Relaxed crystal structures

KPbBr3 (Cmcm), relaxed in r2SCAN+rVV10:
{"group": "Cmcm", "cell": {"a": 4.353, "b": 14.137, "c": 11.014}, "sites": [["K", "4c", 0, 0.2489, 0.25], ["Pb", "4a", 0, 0, 0], ["Br", "4c", 0, 0.9188, 0.25], ["Br", "8f", 0, 0.3571, 0.5596]]}

CsPbI3 (Cmcm), relaxed in r2SCAN+rVV10:
{"group": "Cmcm", "cell": {"a": 4.729, "b": 15.368, "c": 12.366}, "sites": [["Cs", "4c", 0, 0.2494, 0.25], ["Pb", "4a", 0, 0, 0], ["I", "4c", 0, 0.9473, 0.25], ["I", "8f", 0, 0.3595, 0.5415]]}

FrPbI3 (Cmcm), relaxed in r2SCAN+rVV10:
{"group": "Cmcm", "cell": {"a": 4.738, "b": 15.467, "c": 12.502}, "sites": [["Fr", "4c", 0, 0.2493, 0.25], ["Pb", "4a", 0, 0, 0], ["I", "4c", 0, 0.9533, 0.25], ["I", "8f", 0, 0.3604, 0.538]]}

RbPbI3 (Cmcm), relaxed in r2SCAN+rVV10:
{"group": "Cmcm", "cell": {"a": 4.68, "b": 15.249, "c": 12.031}, "sites": [["Rb", "4c", 0, 0.2493, 0.25], ["Pb", "4a", 0, 0, 0], ["I", "4c", 0, 0.9316, 0.25], ["I", "8f", 0, 0.3584, 0.5512]]}

FrPbI3 (Pnma), relaxed in r2SCAN+rVV10:
{"group": "Pnma", "cell": {"a": 10.577, "b": 4.789, "c": 17.956}, "sites": [["Fr", "4c", 0.4169, 0.25, 0.6708], ["Pb", "4c", 0.1587, 0.25, 0.439], ["I", "4c", 0.164, 0.25, 0.0003], ["I", "4c", 0.2971, 0.25, 0.288], ["I", "4c", 0.0336, 0.25, 0.6132]]}

FrPbI3 (Pnma), relaxed in r2SCAN+rVV10:
{"group": "Pnma", "cell": {"a": 8.993, "b": 12.582, "c": 8.458}, "sites": [["Fr", "4c", 0.0769, 0.25, 0.9701], ["Pb", "4b", 0, 0, 0.5], ["I", "4c", 0.5053, 0.25, 0.0661], ["I", "8d", 0.3052, 0.0325, 0.6883]]}
